Relaxed structures from a DFT study of one He atom on free-standing monolayer 1H-MoS2 with two neighbouring S vacancies in the upper face

They can include metastable forms, forms that only their symmetry keeps from distorting, and reference structures, such as a clean host or a free molecule. Many lattices were held, and may come from another functional. Learned potentials proposed many of the starting structures, and made any amorphous part.

A sheet (1 He, 27 Mo and 52 S atoms), relaxed in r2SCAN+rVV10:
80
Lattice="14.2902 8.2505 0 -14.2902 8.2505 0 0 0 17" pbc="T T F"
S -0.827 1.365 4.392
S 0.769 15.102 4.392
S 2.379 1.373 4.463
S -2.408 4.119 4.505
S 0.806 4.118 4.491
S -10.321 6.89 4.491
S 11.954 6.901 4.478
S 10.325 9.644 4.52
S -0.776 12.371 4.521
S 2.363 12.356 4.505
S -5.563 4.127 4.57
S 3.975 4.105 4.592
S 7.15 4.128 4.609
S -7.15 6.889 4.578
S -3.98 6.886 4.58
S -0.799 6.887 4.555
S 2.391 6.865 4.578
S 5.566 6.864 4.604
S 8.752 6.88 4.584
S -8.747 9.64 4.592
S -5.563 9.639 4.604
S -2.385 9.636 4.583
S 0.792 9.62 4.57
S 3.973 9.612 4.58
S 7.153 9.618 4.582
S -3.956 12.389 4.584
S 5.565 12.366 4.555
Mo 13.576 7.838 5.936
Mo 0.717 2.225 5.965
Mo -2.324 2.271 6.016
Mo -12.004 7.759 5.965
Mo 0.805 13.354 6.017
Mo 3.911 2.258 6.128
Mo -7.154 5.046 6.126
Mo -3.964 5.031 6.118
Mo -0.797 5.006 6.065
Mo 2.366 5.01 6.118
Mo -8.769 7.795 6.118
Mo -5.565 7.795 6.15
Mo -2.38 7.793 6.133
Mo 0.793 7.782 6.125
Mo 3.968 7.784 6.149
Mo 10.393 7.823 6.089
Mo 5.559 10.543 6.133
Mo 8.755 10.544 6.125
Mo -0.781 10.56 6.125
Mo 2.375 10.552 6.118
Mo -2.319 13.34 6.09
Mo 3.937 13.307 6.065
Mo 5.552 5.03 6.163
Mo 8.758 5.056 6.152
Mo 7.166 7.794 6.15
Mo -7.158 10.544 6.164
Mo -3.957 10.56 6.151
S 2.136 1.234 7.59
S 0.731 3.997 7.601
S -2.331 4.051 7.627
S -10.463 6.886 7.601
S 12.118 6.997 7.594
S 10.436 9.636 7.638
S -0.727 12.47 7.638
S 2.343 12.457 7.627
S -5.554 4.126 7.683
S 3.927 4.086 7.697
S 7.158 4.133 7.717
S -0.792 6.828 7.661
S 2.364 6.844 7.689
S -7.181 6.876 7.69
S -3.962 6.86 7.693
S 5.565 6.876 7.712
S 8.807 6.908 7.684
S -8.788 9.608 7.698
S -5.553 9.632 7.712
S -2.362 9.637 7.695
S 0.797 9.628 7.683
S 3.961 9.64 7.692
S 7.165 9.637 7.695
S -3.904 12.424 7.684
S 5.517 12.401 7.661
He 0.657 15.224 12.608

A sheet (1 He, 27 Mo and 52 S atoms), relaxed in r2SCAN+rVV10:
80
Lattice="14.2902 8.2505 0 -14.2902 8.2505 0 0 0 17" pbc="T T F"
S -0.826 1.365 5.623
S 0.77 15.102 5.623
S 2.381 1.374 5.692
S -2.407 4.119 5.735
S 0.807 4.119 5.721
S -10.319 6.889 5.721
S 11.955 6.902 5.708
S 2.364 12.356 5.735
S -5.561 4.127 5.8
S 3.977 4.106 5.822
S 7.152 4.129 5.839
S -7.148 6.889 5.808
S -3.979 6.886 5.81
S -0.798 6.887 5.785
S 2.392 6.865 5.808
S 5.568 6.864 5.834
S 8.753 6.881 5.814
S -8.745 9.64 5.822
S -5.562 9.639 5.834
S -2.383 9.636 5.813
S 0.794 9.62 5.8
S 3.975 9.611 5.81
S 7.154 9.618 5.813
S 10.326 9.644 5.751
S -3.954 12.389 5.814
S -0.775 12.37 5.751
S 5.566 12.366 5.785
Mo 0.719 2.226 7.195
Mo -2.323 2.272 7.247
Mo -12.002 7.759 7.194
Mo 13.577 7.838 7.167
Mo 0.807 13.352 7.247
Mo -3.964 5.032 7.348
Mo -0.796 5.006 7.295
Mo 2.367 5.01 7.348
Mo -8.767 7.795 7.347
Mo 10.395 7.823 7.32
Mo 2.376 10.552 7.348
Mo -2.317 13.34 7.32
Mo 3.938 13.307 7.295
Mo 3.913 2.258 7.357
Mo -7.153 5.046 7.355
Mo 5.554 5.03 7.393
Mo 8.76 5.057 7.382
Mo -5.564 7.795 7.379
Mo -2.379 7.793 7.363
Mo 0.795 7.782 7.355
Mo 3.97 7.784 7.379
Mo 7.168 7.794 7.38
Mo -7.157 10.544 7.393
Mo 5.56 10.543 7.362
Mo 8.756 10.545 7.355
Mo -3.956 10.56 7.38
Mo -0.78 10.56 7.355
S 2.138 1.233 8.82
S 0.733 3.997 8.831
S -10.462 6.885 8.83
S 12.12 6.997 8.825
S -5.553 4.127 8.912
S -2.33 4.051 8.856
S 3.928 4.086 8.927
S 7.159 4.133 8.947
S -0.791 6.828 8.891
S 2.366 6.843 8.919
S -7.18 6.876 8.919
S -3.961 6.861 8.922
S 5.566 6.876 8.942
S 8.809 6.908 8.914
S -8.787 9.608 8.927
S -5.552 9.632 8.942
S -2.361 9.637 8.925
S 0.798 9.628 8.912
S 3.962 9.639 8.922
S 7.166 9.637 8.925
S 10.437 9.636 8.868
S -3.903 12.424 8.914
S 5.518 12.401 8.891
S -0.726 12.47 8.868
S 2.344 12.456 8.856
He -0.129 0.318 11.377

A sheet (1 He, 27 Mo and 52 S atoms), relaxed in r2SCAN+rVV10:
80
Lattice="14.2902 8.2505 0 -14.2902 8.2505 0 0 0 17" pbc="T T F"
He 0.976 0.612 5.048
S -0.828 1.367 8.626
S 0.769 15.103 8.626
S 2.379 1.375 8.696
S -2.409 4.121 8.739
S 0.806 4.12 8.725
S -10.32 6.89 8.725
S 11.953 6.902 8.712
S 2.363 12.356 8.738
S -5.563 4.128 8.805
S 3.974 4.106 8.827
S 7.15 4.129 8.844
S -7.149 6.889 8.814
S -3.98 6.887 8.816
S -0.798 6.888 8.791
S 2.391 6.866 8.814
S 5.566 6.864 8.839
S 8.751 6.881 8.819
S -8.747 9.641 8.827
S -5.563 9.64 8.839
S -2.384 9.637 8.818
S 0.793 9.62 8.805
S 3.974 9.612 8.816
S 7.153 9.619 8.818
S 10.324 9.645 8.755
S -3.956 12.391 8.819
S -0.776 12.371 8.755
S 5.565 12.367 8.791
Mo 0.718 2.226 10.199
Mo -2.325 2.273 10.25
Mo -12.004 7.76 10.198
Mo 13.576 7.839 10.17
Mo 0.805 13.353 10.25
Mo -0.798 5.007 10.3
Mo 10.393 7.824 10.324
Mo -2.318 13.341 10.324
Mo 3.936 13.308 10.299
Mo 3.911 2.258 10.363
Mo -7.154 5.047 10.361
Mo -3.964 5.032 10.353
Mo 2.366 5.01 10.353
Mo 5.552 5.03 10.398
Mo 8.758 5.057 10.386
Mo -8.769 7.795 10.353
Mo -5.565 7.796 10.385
Mo -2.38 7.794 10.368
Mo 0.793 7.784 10.361
Mo 3.968 7.785 10.385
Mo 7.166 7.795 10.386
Mo -7.159 10.545 10.398
Mo 5.559 10.544 10.368
Mo 8.755 10.546 10.36
Mo -3.957 10.561 10.385
Mo -0.78 10.561 10.359
Mo 2.375 10.553 10.352
S 2.133 1.233 11.825
S 0.731 3.997 11.835
S -10.464 6.887 11.835
S 12.119 6.998 11.828
S -5.553 4.128 11.918
S -2.331 4.051 11.861
S 3.926 4.086 11.932
S -0.792 6.828 11.896
S 2.365 6.845 11.925
S -7.181 6.877 11.925
S -3.962 6.862 11.927
S 5.565 6.876 11.947
S 8.807 6.909 11.918
S -8.789 9.609 11.932
S -5.553 9.633 11.947
S -2.361 9.638 11.93
S 0.798 9.63 11.918
S 3.96 9.641 11.927
S 7.165 9.638 11.93
S 10.436 9.637 11.872
S -3.904 12.425 11.918
S 5.516 12.402 11.896
S -0.727 12.472 11.872
S 2.342 12.458 11.86
S 7.158 4.133 11.952
